Relaxed structures from a DFT study of the reaction BH2* → BH* + H* (decomposition of an adsorbed fragment; the group's H moves to a surface Si atom that is three or more bonds from its site, and its B atom bonds to a surface Si atom that is two bonds from its site) at the two atoms of one dimer (Si-BH2 and Si-H) on otherwise clean Si(001)-2×1, with one C atom just under the site

They can include metastable forms and reference structures, such as a clean host or a free molecule. Learned potentials proposed many of the starting structures, and made any amorphous part.

A slab (BCH35Si111), relaxed in r2SCAN+rVV10 with the first 64 atoms held:
148
Lattice="15.3748 0 0 0 15.3748 0 0 0 25" pbc="T T F"
H 1.922 0.789 6
H 5.766 0.789 6
H 9.609 0.789 6
H 13.453 0.789 6
H 1.922 3.055 6
H 5.766 3.055 6
H 9.609 3.055 6
H 13.453 3.055 6
H 1.922 4.633 6
H 5.766 4.633 6
H 9.609 4.633 6
H 13.453 4.633 6
H 1.922 6.899 6
H 5.766 6.899 6
H 9.609 6.899 6
H 13.453 6.899 6
H 1.922 8.476 6
H 5.766 8.476 6
H 9.609 8.476 6
H 13.453 8.476 6
H 1.922 10.742 6
H 5.766 10.742 6
H 9.609 10.742 6
H 13.453 10.742 6
H 1.922 12.32 6
H 5.766 12.32 6
H 9.609 12.32 6
H 13.453 12.32 6
H 1.922 14.586 6
H 5.766 14.586 6
H 9.609 14.586 6
H 13.453 14.586 6
Si 1.922 1.922 6.968
Si 5.766 1.922 6.968
Si 9.609 1.922 6.968
Si 13.453 1.922 6.968
Si 1.922 5.766 6.968
Si 5.766 5.766 6.968
Si 9.609 5.766 6.968
Si 13.453 5.766 6.968
Si 1.922 9.609 6.968
Si 5.766 9.609 6.968
Si 9.609 9.609 6.968
Si 13.453 9.609 6.968
Si 1.922 13.453 6.968
Si 5.766 13.453 6.968
Si 9.609 13.453 6.968
Si 13.453 13.453 6.968
Si 0 1.922 8.327
Si 3.844 1.922 8.327
Si 7.687 1.922 8.327
Si 11.531 1.922 8.327
Si 0 5.766 8.327
Si 3.844 5.766 8.327
Si 7.687 5.766 8.327
Si 11.531 5.766 8.327
Si 0 9.609 8.327
Si 3.844 9.609 8.327
Si 7.687 9.609 8.327
Si 11.531 9.609 8.327
Si 0 13.453 8.327
Si 3.844 13.453 8.327
Si 7.687 13.453 8.327
Si 11.531 13.453 8.327
Si 11.575 0.003 9.693
Si 15.337 -0.001 9.688
Si 7.648 3.838 9.672
Si 15.332 3.848 9.685
Si 3.891 3.86 9.701
Si 11.552 3.85 9.692
Si 0.003 7.682 9.694
Si 3.933 7.674 9.69
Si 7.678 7.695 9.667
Si 11.585 7.678 9.693
Si 3.844 11.537 9.674
Si 7.62 11.532 9.679
Si 11.536 11.53 9.691
Si 15.302 11.534 9.679
Si 3.881 15.368 9.668
Si 7.66 15.371 9.679
Si 1.933 0.002 10.935
Si 1.916 3.862 10.948
Si 9.618 7.657 10.948
Si 1.88 11.536 10.936
Si 9.612 0.001 10.957
Si 9.582 3.864 10.956
Si 1.984 7.677 10.951
Si 9.565 11.521 10.955
Si 13.44 3.839 11.133
Si 5.837 7.661 11.149
Si 13.485 7.683 11.135
Si 5.719 11.547 11.114
Si 13.419 11.536 11.142
Si 5.766 15.35 11.102
Si 13.46 0.007 11.158
Si 5.799 3.876 11.156
Si 1.905 1.927 12.253
Si 9.601 1.931 12.265
Si 2.047 5.768 12.308
Si 9.496 5.765 12.318
Si 1.916 9.613 12.258
Si 9.55 9.585 12.254
Si 9.583 13.447 12.287
Si 1.899 13.458 12.265
Si 5.698 1.897 12.468
Si 13.475 5.76 12.534
Si 5.72 9.624 12.485
Si 13.461 9.607 12.537
Si 5.743 13.453 12.544
Si 13.429 1.934 12.566
Si 6.127 5.77 12.616
Si 13.431 13.453 12.565
C 7.946 5.776 13.492
Si 7.683 1.99 13.709
Si 11.394 5.769 13.734
Si 7.71 9.626 13.729
Si 11.406 9.576 13.747
Si 3.718 1.818 13.77
Si 11.374 1.881 13.804
Si 0.104 2.039 13.799
Si 0.159 5.655 13.8
Si 3.965 5.873 13.842
Si 3.735 9.519 13.782
Si 0.114 9.704 13.803
Si 0.09 13.345 13.812
Si 7.761 13.339 13.816
Si 3.717 13.576 13.795
Si 11.395 13.563 13.83
Si 0.981 0.004 14.531
Si 2.94 3.885 14.521
Si 1.032 7.678 14.533
Si 2.847 11.541 14.531
Si 10.462 11.549 14.529
Si 8.665 0.019 14.553
Si 8.241 7.487 14.63
Si 8.312 4.08 14.653
Si 10.705 3.848 14.901
Si 10.642 7.673 14.896
Si 10.88 0.038 15.234
Si 3.271 7.695 15.238
Si 8.246 11.451 15.219
Si 3.207 0.017 15.255
Si 0.704 3.848 15.253
Si 0.623 11.524 15.261
B 7.829 5.776 15.392
H 9.024 5.763 15.678
H 10.987 7.667 16.348
H 11.009 3.902 16.362

A slab (BCH35Si111), relaxed in r2SCAN+rVV10 with the first 64 atoms held:
148
Lattice="15.3748 0 0 0 15.3748 0 0 0 25" pbc="T T F"
H 1.922 0.789 6
H 5.766 0.789 6
H 9.609 0.789 6
H 13.453 0.789 6
H 1.922 3.055 6
H 5.766 3.055 6
H 9.609 3.055 6
H 13.453 3.055 6
H 1.922 4.633 6
H 5.766 4.633 6
H 9.609 4.633 6
H 13.453 4.633 6
H 1.922 6.899 6
H 5.766 6.899 6
H 9.609 6.899 6
H 13.453 6.899 6
H 1.922 8.476 6
H 5.766 8.476 6
H 9.609 8.476 6
H 13.453 8.476 6
H 1.922 10.742 6
H 5.766 10.742 6
H 9.609 10.742 6
H 13.453 10.742 6
H 1.922 12.32 6
H 5.766 12.32 6
H 9.609 12.32 6
H 13.453 12.32 6
H 1.922 14.586 6
H 5.766 14.586 6
H 9.609 14.586 6
H 13.453 14.586 6
Si 1.922 1.922 6.968
Si 5.766 1.922 6.968
Si 9.609 1.922 6.968
Si 13.453 1.922 6.968
Si 1.922 5.766 6.968
Si 5.766 5.766 6.968
Si 9.609 5.766 6.968
Si 13.453 5.766 6.968
Si 1.922 9.609 6.968
Si 5.766 9.609 6.968
Si 9.609 9.609 6.968
Si 13.453 9.609 6.968
Si 1.922 13.453 6.968
Si 5.766 13.453 6.968
Si 9.609 13.453 6.968
Si 13.453 13.453 6.968
Si 0 1.922 8.327
Si 3.844 1.922 8.327
Si 7.687 1.922 8.327
Si 11.531 1.922 8.327
Si 0 5.766 8.327
Si 3.844 5.766 8.327
Si 7.687 5.766 8.327
Si 11.531 5.766 8.327
Si 0 9.609 8.327
Si 3.844 9.609 8.327
Si 7.687 9.609 8.327
Si 11.531 9.609 8.327
Si 0 13.453 8.327
Si 3.844 13.453 8.327
Si 7.687 13.453 8.327
Si 11.531 13.453 8.327
Si 7.667 -0.001 9.684
Si 11.577 0.004 9.697
Si 15.343 0.001 9.691
Si 7.642 3.835 9.665
Si 15.329 3.843 9.676
Si 3.878 3.853 9.691
Si 11.54 3.853 9.696
Si 3.919 7.681 9.68
Si 7.673 7.697 9.66
Si 11.573 7.675 9.697
Si 15.372 7.687 9.684
Si 3.86 11.533 9.685
Si 7.628 11.531 9.686
Si 11.538 11.528 9.694
Si 15.307 11.533 9.682
Si 3.898 15.373 9.678
Si 1.943 0.003 10.936
Si 1.908 3.855 10.942
Si 1.972 7.686 10.941
Si 1.888 11.537 10.938
Si 9.617 0.002 10.968
Si 9.564 3.863 10.963
Si 9.6 7.651 10.955
Si 9.572 11.516 10.968
Si 13.442 3.833 11.12
Si 5.782 3.857 11.129
Si 5.821 7.683 11.121
Si 13.486 7.689 11.122
Si 5.739 11.536 11.139
Si 13.421 11.533 11.146
Si 5.787 15.364 11.128
Si 13.464 0.009 11.16
Si 1.916 1.927 12.258
Si 9.601 1.936 12.278
Si 2.021 5.77 12.28
Si 9.429 5.762 12.332
Si 1.921 9.614 12.26
Si 9.554 9.574 12.264
Si 9.593 13.445 12.292
Si 1.909 13.459 12.266
Si 5.737 1.921 12.508
Si 6.069 5.772 12.528
Si 13.498 5.76 12.498
Si 5.754 9.604 12.522
Si 13.461 9.6 12.543
Si 13.435 1.939 12.57
Si 5.757 13.454 12.555
Si 13.439 13.453 12.565
C 7.824 5.78 13.435
Si 11.411 5.765 13.654
Si 3.733 1.815 13.779
Si 11.378 1.901 13.81
Si 0.111 2.043 13.802
Si 7.731 2.069 13.773
Si 0.157 5.658 13.786
Si 3.935 5.87 13.778
Si 3.743 9.506 13.785
Si 7.757 9.555 13.786
Si 11.403 9.551 13.753
Si 0.117 9.706 13.805
Si 0.1 13.348 13.81
Si 7.778 13.352 13.822
Si 3.726 13.569 13.797
Si 11.406 13.563 13.829
Si 0.986 0.007 14.536
Si 2.936 3.882 14.503
Si 1.036 7.678 14.524
Si 2.855 11.532 14.529
Si 10.487 11.54 14.543
Si 8.675 0.049 14.566
Si 8.397 4.172 14.699
Si 8.338 7.397 14.68
Si 10.77 3.908 14.901
Si 10.712 7.605 14.901
Si 10.89 0.046 15.219
Si 0.706 3.858 15.246
B 7.415 5.766 15.212
Si 3.275 7.671 15.223
Si 8.277 11.448 15.201
Si 3.214 0.012 15.258
Si 0.633 11.527 15.259
H 6.241 5.749 15.427
H 11.124 3.974 16.349
H 11.105 7.59 16.34

A slab (BCH35Si111), relaxed in r2SCAN+rVV10 with the first 64 atoms held:
148
Lattice="15.3748 0 0 0 15.3748 0 0 0 25" pbc="T T F"
H 1.922 0.789 6
H 5.766 0.789 6
H 9.609 0.789 6
H 13.453 0.789 6
H 1.922 3.055 6
H 5.766 3.055 6
H 9.609 3.055 6
H 13.453 3.055 6
H 1.922 4.633 6
H 5.766 4.633 6
H 9.609 4.633 6
H 13.453 4.633 6
H 1.922 6.899 6
H 5.766 6.899 6
H 9.609 6.899 6
H 13.453 6.899 6
H 1.922 8.476 6
H 5.766 8.476 6
H 9.609 8.476 6
H 13.453 8.476 6
H 1.922 10.742 6
H 5.766 10.742 6
H 9.609 10.742 6
H 13.453 10.742 6
H 1.922 12.32 6
H 5.766 12.32 6
H 9.609 12.32 6
H 13.453 12.32 6
H 1.922 14.586 6
H 5.766 14.586 6
H 9.609 14.586 6
H 13.453 14.586 6
Si 1.922 1.922 6.968
Si 5.766 1.922 6.968
Si 9.609 1.922 6.968
Si 13.453 1.922 6.968
Si 1.922 5.766 6.968
Si 5.766 5.766 6.968
Si 9.609 5.766 6.968
Si 13.453 5.766 6.968
Si 1.922 9.609 6.968
Si 5.766 9.609 6.968
Si 9.609 9.609 6.968
Si 13.453 9.609 6.968
Si 1.922 13.453 6.968
Si 5.766 13.453 6.968
Si 9.609 13.453 6.968
Si 13.453 13.453 6.968
Si 0 1.922 8.327
Si 3.844 1.922 8.327
Si 7.687 1.922 8.327
Si 11.531 1.922 8.327
Si 0 5.766 8.327
Si 3.844 5.766 8.327
Si 7.687 5.766 8.327
Si 11.531 5.766 8.327
Si 0 9.609 8.327
Si 3.844 9.609 8.327
Si 7.687 9.609 8.327
Si 11.531 9.609 8.327
Si 0 13.453 8.327
Si 3.844 13.453 8.327
Si 7.687 13.453 8.327
Si 11.531 13.453 8.327
Si 15.332 -0.001 9.698
Si 7.628 3.841 9.678
Si 15.327 3.844 9.681
Si 3.895 3.864 9.711
Si 11.518 3.862 9.715
Si 0.008 7.682 9.682
Si 3.913 7.667 9.67
Si 7.68 7.691 9.663
Si 11.595 7.666 9.681
Si 3.832 11.546 9.656
Si 7.634 11.534 9.671
Si 11.566 11.542 9.67
Si 15.308 11.535 9.679
Si 3.901 15.37 9.687
Si 7.668 15.37 9.695
Si 11.557 15.364 9.713
Si 1.938 0.005 10.937
Si 1.911 3.86 10.946
Si 9.632 7.629 10.934
Si 1.98 7.68 10.947
Si 1.884 11.541 10.937
Si 9.604 11.553 10.913
Si 9.532 3.871 11.002
Si 9.6 15.331 11.011
Si 13.432 3.825 11.124
Si 5.807 7.647 11.103
Si 13.5 7.68 11.114
Si 13.432 11.533 11.142
Si 5.707 11.584 11.066
Si 5.793 15.37 11.148
Si 5.798 3.898 11.19
Si 13.447 15.368 11.176
Si 9.728 9.598 12.132
Si 1.916 1.93 12.258
Si 9.559 1.914 12.29
Si 2.028 5.77 12.298
Si 1.941 9.615 12.253
Si 1.9 13.461 12.269
Si 9.373 5.782 12.391
Si 5.668 9.633 12.35
Si 9.561 13.39 12.355
Si 5.753 1.931 12.528
Si 13.505 5.752 12.498
Si 13.498 9.59 12.522
Si 13.429 1.933 12.582
Si 5.753 13.437 12.566
Si 13.413 13.435 12.588
Si 6.088 5.826 12.655
Si 7.766 9.615 13.321
C 7.837 5.915 13.62
Si 11.434 5.784 13.682
Si 11.449 9.572 13.713
Si 3.733 1.832 13.779
Si 11.372 1.834 13.835
Si 0.111 2.032 13.803
Si 7.737 2.148 13.801
Si 0.159 5.648 13.805
Si 3.924 5.887 13.834
Si 3.765 9.526 13.775
Si 0.138 9.701 13.789
Si 0.088 13.334 13.816
Si 3.72 13.582 13.795
Si 7.734 13.256 13.912
Si 11.364 13.44 13.852
Si 2.925 3.887 14.531
Si 10.425 3.89 14.484
Si 1.038 7.674 14.525
Si 2.859 11.545 14.522
Si 0.984 15.368 14.533
Si 8.585 0.05 14.59
Si 8.334 7.623 14.596
Si 8.138 4.323 14.885
Si 10.694 7.655 14.855
Si 10.803 11.427 14.983
Si 8.417 11.135 15.06
Si 3.271 7.709 15.237
Si 10.807 15.345 15.17
Si 3.211 0.023 15.255
Si 0.69 3.843 15.263
Si 0.639 11.513 15.261
B 7.531 9.3 15.413
H 6.348 9.358 15.605
H 11.066 7.652 16.298
H 11.337 11.362 16.375

A slab (BCH35Si111), relaxed in r2SCAN+rVV10 with the first 64 atoms held:
148
Lattice="15.3748 0 0 0 15.3748 0 0 0 25" pbc="T T F"
H 1.922 0.789 6
H 5.766 0.789 6
H 9.609 0.789 6
H 13.453 0.789 6
H 1.922 3.055 6
H 5.766 3.055 6
H 9.609 3.055 6
H 13.453 3.055 6
H 1.922 4.633 6
H 5.766 4.633 6
H 9.609 4.633 6
H 13.453 4.633 6
H 1.922 6.899 6
H 5.766 6.899 6
H 9.609 6.899 6
H 13.453 6.899 6
H 1.922 8.476 6
H 5.766 8.476 6
H 9.609 8.476 6
H 13.453 8.476 6
H 1.922 10.742 6
H 5.766 10.742 6
H 9.609 10.742 6
H 13.453 10.742 6
H 1.922 12.32 6
H 5.766 12.32 6
H 9.609 12.32 6
H 13.453 12.32 6
H 1.922 14.586 6
H 5.766 14.586 6
H 9.609 14.586 6
H 13.453 14.586 6
Si 1.922 1.922 6.968
Si 5.766 1.922 6.968
Si 9.609 1.922 6.968
Si 13.453 1.922 6.968
Si 1.922 5.766 6.968
Si 5.766 5.766 6.968
Si 9.609 5.766 6.968
Si 13.453 5.766 6.968
Si 1.922 9.609 6.968
Si 5.766 9.609 6.968
Si 9.609 9.609 6.968
Si 13.453 9.609 6.968
Si 1.922 13.453 6.968
Si 5.766 13.453 6.968
Si 9.609 13.453 6.968
Si 13.453 13.453 6.968
Si 0 1.922 8.327
Si 3.844 1.922 8.327
Si 7.687 1.922 8.327
Si 11.531 1.922 8.327
Si 0 5.766 8.327
Si 3.844 5.766 8.327
Si 7.687 5.766 8.327
Si 11.531 5.766 8.327
Si 0 9.609 8.327
Si 3.844 9.609 8.327
Si 7.687 9.609 8.327
Si 11.531 9.609 8.327
Si 0 13.453 8.327
Si 3.844 13.453 8.327
Si 7.687 13.453 8.327
Si 11.531 13.453 8.327
Si 7.621 3.831 9.65
Si 7.678 0.007 9.698
Si 11.577 0.008 9.702
Si 15.344 -0.001 9.686
Si 3.85 3.845 9.673
Si 11.559 3.847 9.675
Si 15.315 3.847 9.682
Si 0 7.688 9.689
Si 3.929 7.682 9.691
Si 7.661 7.7 9.66
Si 11.575 7.682 9.694
Si 3.879 11.525 9.7
Si 7.634 11.532 9.693
Si 11.543 11.536 9.699
Si 15.31 11.529 9.688
Si 3.891 15.37 9.67
Si 1.894 3.851 10.943
Si 9.575 3.873 10.894
Si 1.978 7.686 10.947
Si 9.596 7.748 10.939
Si 1.895 11.526 10.939
Si 1.939 15.366 10.934
Si 9.633 0.016 11.001
Si 9.58 11.563 10.97
Si 5.742 3.809 11.094
Si 13.427 3.849 11.137
Si 13.484 7.713 11.122
Si 5.774 15.327 11.112
Si 5.829 7.685 11.152
Si 5.763 11.494 11.172
Si 13.425 11.53 11.156
Si 13.469 15.364 11.155
Si 9.387 5.789 12.181
Si 1.904 1.917 12.25
Si 9.562 2.012 12.298
Si 2.006 5.764 12.282
Si 1.946 9.609 12.277
Si 9.577 9.643 12.281
Si 1.912 13.448 12.267
Si 9.604 13.479 12.331
Si 5.685 1.878 12.48
Si 6.023 5.703 12.473
Si 13.457 5.795 12.507
Si 13.464 1.929 12.55
Si 5.855 9.577 12.612
Si 13.442 9.601 12.572
Si 5.762 13.437 12.554
Si 13.426 13.447 12.58
C 7.809 5.557 13.249
Si 11.324 5.881 13.631
Si 3.706 1.789 13.784
Si 11.439 1.782 13.82
Si 0.115 2.028 13.808
Si 7.662 1.955 13.755
Si 0.135 5.666 13.792
Si 3.919 5.84 13.79
Si 3.784 9.493 13.8
Si 11.372 9.627 13.781
Si 0.121 9.705 13.807
Si 0.097 13.333 13.805
Si 11.394 13.443 13.833
Si 3.728 13.546 13.792
Si 7.892 9.636 13.891
Si 7.759 13.353 13.85
Si 10.614 3.855 14.432
Si 2.91 3.857 14.506
Si 8.259 4.105 14.516
Si 1.034 7.68 14.532
Si 2.872 11.507 14.542
Si 0.987 15.36 14.533
Si 8.631 15.365 14.587
Si 7.973 6.375 14.912
Si 10.581 7.713 14.971
Si 10.714 11.522 15.043
Si 0.68 3.854 15.248
Si 3.275 7.657 15.226
B 8.518 8.196 15.24
Si 10.877 15.337 15.184
Si 0.645 11.52 15.26
Si 8.292 11.53 15.274
Si 3.211 15.358 15.261
H 11.18 7.519 16.322
H 8.507 8.53 16.393
H 11.392 11.497 16.374
